Relaxed crystal structures

BaSiH2 (Pnma), relaxed in r2SCAN+rVV10:
{"group": "Pbnm", "cell": {"a": 4.46, "b": 15.638, "c": 4.115}, "sites": [["Ba", "4c", 0.0241, 0.3457, 0.25], ["Si", "4c", 0.0251, 0.0443, 0.25], ["H", "4c", 0.5185, 0.2549, 0.25], ["H", "4c", 0.3725, 0.0405, 0.25]]}

Ba2Si (Pnma), relaxed in r2SCAN+rVV10:
{"group": "Pnma", "cell": {"a": 8.37, "b": 5.375, "c": 10.07}, "sites": [["Ba", "4c", 0.5195, 0.25, 0.6735], ["Ba", "4c", 0.6482, 0.25, 0.0832], ["Si", "4c", 0.2489, 0.25, 0.1003]]}

Ba2Si (Pnma), relaxed in r2SCAN:
{"group": "Pnma", "cell": {"a": 8.465, "b": 5.411, "c": 10.12}, "sites": [["Ba", "4c", 0.5189, 0.25, 0.6715], ["Ba", "4c", 0.6464, 0.25, 0.0835], ["Si", "4c", 0.2492, 0.25, 0.0997]]}

Ba3Al2Si2H4 (R-3m), relaxed in r2SCAN+rVV10:
{"group": "R-3m", "cell": {"a": 4.323, "c": 42.685}, "sites": [["Ba", "3a", 0, 0, 0], ["Ba", "6c", 0, 0, 0.1234], ["Al", "6c", 0, 0, 0.2752], ["Si", "6c", 0, 0, 0.4029], ["H", "6c", 0, 0, 0.3151], ["H", "6c", 0, 0, 0.1868]]}

Ba4Al3Si3H4 (R3m), relaxed in r2SCAN+rVV10:
{"group": "R3m", "cell": {"a": 4.298, "c": 56.69}, "sites": [["Ba", "3a", 0, 0, 0.0451], ["Ba", "3a", 0, 0, 0.9523], ["Ba", "3a", 0, 0, 0.1377], ["Ba", "3a", 0, 0, 0.862], ["Al", "3a", 0, 0, 0.6645], ["Al", "3a", 0, 0, 0.754], ["Al", "3a", 0, 0, 0.576], ["Si", "3a", 0, 0, 0.3318], ["Si", "3a", 0, 0, 0.4275], ["Si", "3a", 0, 0, 0.235], ["H", "3a", 0, 0, 0.7231], ["H", "3a", 0, 0, 0.6066], ["H", "3a", 0, 0, 0.8157], ["H", "3a", 0, 0, 0.5048]]}

Ba3Si4H2 (R-3m), relaxed in r2SCAN+rVV10:
{"group": "R-3m", "cell": {"a": 4.107, "c": 43.237}, "sites": [["Ba", "3a", 0, 0, 0], ["Ba", "6c", 0, 0, 0.1233], ["Si", "6c", 0, 0, 0.2799], ["Si", "6c", 0, 0, 0.403], ["H", "6c", 0, 0, 0.185]]}

Ba3Al2Si2H2 (R-3m), relaxed in r2SCAN+rVV10:
{"group": "R-3m", "cell": {"a": 4.294, "c": 42.253}, "sites": [["Ba", "3a", 0, 0, 0], ["Ba", "6c", 0, 0, 0.1238], ["Al", "6c", 0, 0, 0.2728], ["Si", "6c", 0, 0, 0.3946], ["H", "6c", 0, 0, 0.1877]]}

Ba5Al4Si4H6 (R-3m), relaxed in r2SCAN+rVV10:
{"group": "R-3m", "cell": {"a": 4.319, "c": 74.132}, "sites": [["Ba", "3a", 0, 0, 0], ["Ba", "6c", 0, 0, 0.0709], ["Ba", "6c", 0, 0, 0.1418], ["Al", "6c", 0, 0, 0.2999], ["Al", "6c", 0, 0, 0.2292], ["Si", "6c", 0, 0, 0.3733], ["Si", "6c", 0, 0, 0.444], ["H", "6c", 0, 0, 0.3228], ["H", "6c", 0, 0, 0.2521], ["H", "6c", 0, 0, 0.1783]]}

Ba3Al2Si2H4 (R-3m), relaxed in r2SCAN+rVV10:
{"group": "R-3m", "cell": {"a": 4.27, "c": 43.336}, "sites": [["Ba", "3a", 0, 0, 0], ["Ba", "6c", 0, 0, 0.1234], ["Al", "6c", 0, 0, 0.3911], ["Si", "6c", 0, 0, 0.2645], ["H", "6c", 0, 0, 0.3517], ["H", "6c", 0, 0, 0.185]]}

Ba3Al2Si2 (Immm), relaxed in r2SCAN+rVV10:
{"group": "Immm", "cell": {"a": 4.294, "b": 5.118, "c": 19.876}, "sites": [["Ba", "2a", 0, 0, 0], ["Ba", "4j", 0.5, 0, 0.1853], ["Al", "4i", 0, 0, 0.4346], ["Si", "4j", 0.5, 0, 0.3664]]}

Ba5Al4Si4H6 (R3m), relaxed in r2SCAN+rVV10:
{"group": "R3m", "cell": {"a": 4.318, "c": 73.714}, "sites": [["Ba", "3a", 0, 0, 0], ["Ba", "3a", 0, 0, 0.0709], ["Ba", "3a", 0, 0, 0.1417], ["Ba", "3a", 0, 0, 0.2124], ["Ba", "3a", 0, 0, 0.2835], ["Al", "3a", 0, 0, 0.6996], ["Al", "3a", 0, 0, 0.7704], ["Al", "3a", 0, 0, 0.8411], ["Al", "3a", 0, 0, 0.9118], ["Si", "3a", 0, 0, 0.3721], ["Si", "3a", 0, 0, 0.4428], ["Si", "3a", 0, 0, 0.5136], ["Si", "3a", 0, 0, 0.5844], ["H", "3a", 0, 0, 0.6762], ["H", "3a", 0, 0, 0.7471], ["H", "3a", 0, 0, 0.8178], ["H", "3a", 0, 0, 0.8885], ["H", "3a", 0, 0, 0.9622], ["H", "3a", 0, 0, 0.3189]]}
